Relaxed structures from a DFT study of CH2NH2 adsorbed on Co/Si-terminated CoSi2(110)

They can include metastable forms and reference structures, such as a clean host or a free molecule. Learned potentials proposed many of the starting structures, and made any amorphous part.

A slab (CCo30H4NSi60), relaxed in rev-vdW-DF2 with the first 54 atoms held:
96
Lattice="11.3475 0 0 -3.7825 10.6985 0 0 0 22.5" pbc="T T F"
Co 0 0 6
Si 6.935 0.446 6
Si 9.456 1.337 6
Co 5.043 1.783 6
Si 0.63 2.229 6
Si 3.152 3.12 6
Co -1.261 3.566 6
Si 5.674 4.012 6
Si 8.195 4.904 6
Co 3.783 5.349 6
Si -0.63 5.795 6
Si 1.891 6.687 6
Co -2.522 7.132 6
Si 4.413 7.578 6
Si 6.935 8.47 6
Co 2.522 8.915 6
Si -1.891 9.361 6
Si 0.63 10.253 6
Si 1.261 0.446 7.891
Co 8.195 0.892 7.891
Si 3.783 1.337 7.891
Si 6.304 2.229 7.891
Co 1.891 2.675 7.891
Si 8.826 3.12 7.891
Si 0 4.012 7.891
Co 6.935 4.458 7.891
Si 2.522 4.904 7.891
Si 5.043 5.795 7.891
Co 0.63 6.241 7.891
Si 7.565 6.687 7.891
Si -1.261 7.578 7.891
Co 5.674 8.024 7.891
Si 1.261 8.47 7.891
Si 3.782 9.361 7.891
Co -0.63 9.807 7.891
Si 6.304 10.253 7.891
Co 0 0 9.783
Si 6.935 0.446 9.783
Si 9.456 1.337 9.783
Co 5.043 1.783 9.783
Si 0.63 2.229 9.783
Si 3.152 3.12 9.783
Co -1.261 3.566 9.783
Si 5.674 4.012 9.783
Si 8.195 4.904 9.783
Co 3.783 5.349 9.783
Si -0.63 5.795 9.783
Si 1.891 6.687 9.783
Co -2.522 7.132 9.783
Si 4.413 7.578 9.783
Si 6.935 8.47 9.783
Co 2.522 8.915 9.783
Si -1.891 9.361 9.783
Si 0.63 10.253 9.783
Si 1.289 0.458 11.626
Co 1.868 2.68 11.617
Co 6.923 4.437 11.597
Si 2.502 4.891 11.649
Co 0.661 6.255 11.61
Co -0.65 9.805 11.642
Co 8.213 0.92 11.669
Si 3.773 1.344 11.692
Si 6.279 2.215 11.714
Si 8.829 3.16 11.704
Si -0.015 4.042 11.693
Si 5.048 5.777 11.694
Si 7.577 6.647 11.715
Si -1.235 7.57 11.679
Si 1.258 8.475 11.674
Si 3.796 9.391 11.682
Si 6.313 10.258 11.711
Co 5.691 8.02 11.776
Co 0.117 0.104 13.466
Si 6.899 0.432 13.516
Si 9.557 1.448 13.502
Si 5.694 4.007 13.544
Co 3.729 5.212 13.473
Co -2.387 6.948 13.532
Si 4.279 7.486 13.485
Si 7.133 8.509 13.53
Co 2.492 8.923 13.51
Si 0.602 10.252 13.533
Co 4.992 1.783 13.581
Si 0.593 2.364 13.584
Si 3.036 3.023 13.587
Co -1.308 3.767 13.576
Si 7.99 4.852 13.617
Si -0.367 5.87 13.635
Si 1.915 6.657 13.621
Si -1.859 9.265 13.604
N 5.213 7.399 15.223
H 5.624 6.449 15.252
C 6.285 8.436 15.274
H 5.801 9.407 15.459
H 4.539 7.471 15.999
H 7.002 8.226 16.082

A slab (CCo30H4NSi60), relaxed in rev-vdW-DF2 with the first 54 atoms held:
96
Lattice="11.3475 0 0 -3.7825 10.6985 0 0 0 22.5" pbc="T T F"
Co 0 0 6
Si 6.935 0.446 6
Si 9.456 1.337 6
Co 5.043 1.783 6
Si 0.63 2.229 6
Si 3.152 3.12 6
Co -1.261 3.566 6
Si 5.674 4.012 6
Si 8.195 4.904 6
Co 3.783 5.349 6
Si -0.63 5.795 6
Si 1.891 6.687 6
Co -2.522 7.132 6
Si 4.413 7.578 6
Si 6.935 8.47 6
Co 2.522 8.915 6
Si -1.891 9.361 6
Si 0.63 10.253 6
Si 1.261 0.446 7.891
Co 8.195 0.892 7.891
Si 3.783 1.337 7.891
Si 6.304 2.229 7.891
Co 1.891 2.675 7.891
Si 8.826 3.12 7.891
Si 0 4.012 7.891
Co 6.935 4.458 7.891
Si 2.522 4.904 7.891
Si 5.043 5.795 7.891
Co 0.63 6.241 7.891
Si 7.565 6.687 7.891
Si -1.261 7.578 7.891
Co 5.674 8.024 7.891
Si 1.261 8.47 7.891
Si 3.782 9.361 7.891
Co -0.63 9.807 7.891
Si 6.304 10.253 7.891
Co 0 0 9.783
Si 6.935 0.446 9.783
Si 9.456 1.337 9.783
Co 5.043 1.783 9.783
Si 0.63 2.229 9.783
Si 3.152 3.12 9.783
Co -1.261 3.566 9.783
Si 5.674 4.012 9.783
Si 8.195 4.904 9.783
Co 3.783 5.349 9.783
Si -0.63 5.795 9.783
Si 1.891 6.687 9.783
Co -2.522 7.132 9.783
Si 4.413 7.578 9.783
Si 6.935 8.47 9.783
Co 2.522 8.915 9.783
Si -1.891 9.361 9.783
Si 0.63 10.253 9.783
Co 8.192 0.899 11.602
Co 1.927 2.659 11.619
Co 0.623 6.249 11.623
Co -0.652 9.798 11.61
Si 1.247 0.448 11.701
Si 3.821 1.31 11.735
Si 8.853 3.1 11.694
Si 0.024 3.999 11.68
Co 6.91 4.43 11.749
Si 2.506 4.895 11.661
Si 5.032 5.817 11.683
Si 7.554 6.692 11.676
Si -1.275 7.577 11.692
Co 5.667 8.042 11.658
Si 1.255 8.483 11.689
Si 3.761 9.372 11.695
Si 6.309 10.279 11.701
Si 6.262 2.188 11.783
Si 8.347 4.946 13.413
Co 3.725 5.348 13.501
Si 1.869 6.733 13.536
Si 4.341 7.573 13.521
Si 6.954 8.489 13.512
Co -0.007 0.04 13.569
Si 7.084 0.438 13.554
Si 9.403 1.329 13.571
Si 0.736 2.251 13.57
Si 3.144 3.09 13.552
Co -1.195 3.545 13.553
Si 5.593 4.011 13.591
Si -0.584 5.805 13.554
Co -2.52 7.148 13.554
Co 2.475 8.982 13.572
Si -1.891 9.391 13.559
Si 0.475 10.149 13.578
Co 5.042 1.593 13.698
H 7.215 3.188 15.365
C 6.153 3.473 15.386
N 5.358 2.231 15.618
H 4.46 2.443 16.063
H 5.854 1.565 16.218
H 5.999 4.236 16.166

A slab (CCo30H4NSi60), relaxed in rev-vdW-DF2 with the first 54 atoms held:
96
Lattice="11.3475 0 0 -3.7825 10.6985 0 0 0 22.5" pbc="T T F"
Co 0 0 6
Si 6.935 0.446 6
Si 9.456 1.337 6
Co 5.043 1.783 6
Si 0.63 2.229 6
Si 3.152 3.12 6
Co -1.261 3.566 6
Si 5.674 4.012 6
Si 8.195 4.904 6
Co 3.783 5.349 6
Si -0.63 5.795 6
Si 1.891 6.687 6
Co -2.522 7.132 6
Si 4.413 7.578 6
Si 6.935 8.47 6
Co 2.522 8.915 6
Si -1.891 9.361 6
Si 0.63 10.253 6
Si 1.261 0.446 7.891
Co 8.195 0.892 7.891
Si 3.783 1.337 7.891
Si 6.304 2.229 7.891
Co 1.891 2.675 7.891
Si 8.826 3.12 7.891
Si 0 4.012 7.891
Co 6.935 4.458 7.891
Si 2.522 4.904 7.891
Si 5.043 5.795 7.891
Co 0.63 6.241 7.891
Si 7.565 6.687 7.891
Si -1.261 7.578 7.891
Co 5.674 8.024 7.891
Si 1.261 8.47 7.891
Si 3.782 9.361 7.891
Co -0.63 9.807 7.891
Si 6.304 10.253 7.891
Co 0 0 9.783
Si 6.935 0.446 9.783
Si 9.456 1.337 9.783
Co 5.043 1.783 9.783
Si 0.63 2.229 9.783
Si 3.152 3.12 9.783
Co -1.261 3.566 9.783
Si 5.674 4.012 9.783
Si 8.195 4.904 9.783
Co 3.783 5.349 9.783
Si -0.63 5.795 9.783
Si 1.891 6.687 9.783
Co -2.522 7.132 9.783
Si 4.413 7.578 9.783
Si 6.935 8.47 9.783
Co 2.522 8.915 9.783
Si -1.891 9.361 9.783
Si 0.63 10.253 9.783
Co 1.867 2.681 11.609
Co 6.94 4.456 11.613
Co 0.63 6.235 11.618
Co -0.618 9.825 11.624
Si 1.265 0.447 11.689
Si 3.78 1.367 11.713
Si 8.826 3.146 11.696
Si -0.015 4.015 11.699
Si 2.53 4.903 11.694
Si 5.034 5.78 11.693
Si 7.593 6.676 11.704
Si -1.26 7.587 11.691
Co 5.684 8.005 11.664
Si 1.248 8.464 11.664
Si 3.788 9.334 11.675
Si 6.307 10.236 11.679
Co 8.16 0.894 11.764
Si 6.253 2.248 11.75
Si 9.629 1.385 13.408
Si 6.816 0.397 13.543
Si 5.749 4.087 13.541
Si -0.568 5.822 13.538
Si 1.885 6.648 13.543
Si 4.352 7.565 13.521
Si 6.981 8.475 13.499
Co 2.475 8.893 13.511
Co -3.74 10.688 13.548
Si 0.672 2.262 13.575
Si 3.03 3.106 13.553
Co -1.261 3.601 13.576
Si 8.151 4.885 13.579
Co 3.79 5.304 13.571
Co -2.49 7.117 13.57
Si -1.826 9.356 13.563
Si 0.59 10.263 13.568
Co 4.966 1.891 13.676
N 7.081 1.11 15.339
H 7.724 1.917 15.279
C 5.665 1.592 15.544
H 7.446 0.467 16.058
H 5.115 0.803 16.071
H 5.671 2.503 16.155

A slab (CCo30H4NSi60), relaxed in rev-vdW-DF2 with the first 54 atoms held:
96
Lattice="11.3475 0 0 -3.7825 10.6985 0 0 0 22.5" pbc="T T F"
Co 0 0 6
Si 6.935 0.446 6
Si 9.456 1.337 6
Co 5.043 1.783 6
Si 0.63 2.229 6
Si 3.152 3.12 6
Co -1.261 3.566 6
Si 5.674 4.012 6
Si 8.195 4.904 6
Co 3.783 5.349 6
Si -0.63 5.795 6
Si 1.891 6.687 6
Co -2.522 7.132 6
Si 4.413 7.578 6
Si 6.935 8.47 6
Co 2.522 8.915 6
Si -1.891 9.361 6
Si 0.63 10.253 6
Si 1.261 0.446 7.891
Co 8.195 0.892 7.891
Si 3.783 1.337 7.891
Si 6.304 2.229 7.891
Co 1.891 2.675 7.891
Si 8.826 3.12 7.891
Si 0 4.012 7.891
Co 6.935 4.458 7.891
Si 2.522 4.904 7.891
Si 5.043 5.795 7.891
Co 0.63 6.241 7.891
Si 7.565 6.687 7.891
Si -1.261 7.578 7.891
Co 5.674 8.024 7.891
Si 1.261 8.47 7.891
Si 3.782 9.361 7.891
Co -0.63 9.807 7.891
Si 6.304 10.253 7.891
Co 0 0 9.783
Si 6.935 0.446 9.783
Si 9.456 1.337 9.783
Co 5.043 1.783 9.783
Si 0.63 2.229 9.783
Si 3.152 3.12 9.783
Co -1.261 3.566 9.783
Si 5.674 4.012 9.783
Si 8.195 4.904 9.783
Co 3.783 5.349 9.783
Si -0.63 5.795 9.783
Si 1.891 6.687 9.783
Co -2.522 7.132 9.783
Si 4.413 7.578 9.783
Si 6.935 8.47 9.783
Co 2.522 8.915 9.783
Si -1.891 9.361 9.783
Si 0.63 10.253 9.783
Co 8.199 0.884 11.601
Co 1.914 2.683 11.61
Co 0.638 6.234 11.623
Co -0.667 9.822 11.618
Si 1.222 0.472 11.735
Si 3.796 1.335 11.701
Si 6.3 2.202 11.701
Si 8.848 3.11 11.695
Si 0.006 3.999 11.689
Co 6.941 4.439 11.658
Si 2.536 4.905 11.691
Si 5.054 5.789 11.676
Si 7.575 6.664 11.682
Si -1.245 7.586 11.662
Si 1.237 8.483 11.68
Si 3.755 9.382 11.694
Co 5.698 8.052 11.75
Si 6.346 10.294 11.783
Si 4.26 7.537 13.415
Si 5.654 3.991 13.511
Si 8.267 4.909 13.521
Si -0.608 5.75 13.536
Co -2.466 7.133 13.501
Si 6.991 0.456 13.572
Si 9.309 1.346 13.553
Co 5.052 1.74 13.57
Si 0.786 2.332 13.577
Si 3.154 3.09 13.56
Co -1.213 3.501 13.572
Co 3.78 5.334 13.553
Si 1.846 6.678 13.553
Si 7.015 8.469 13.593
Co 2.455 8.94 13.553
Si -1.884 9.392 13.553
Si 0.52 10.229 13.572
Co 0.001 0.192 13.699
C 6.455 9.01 15.387
H 5.392 9.292 15.366
N 7.247 10.254 15.618
H -3.204 10.045 16.068
H 10.529 0.222 16.213
H 6.611 8.248 16.168
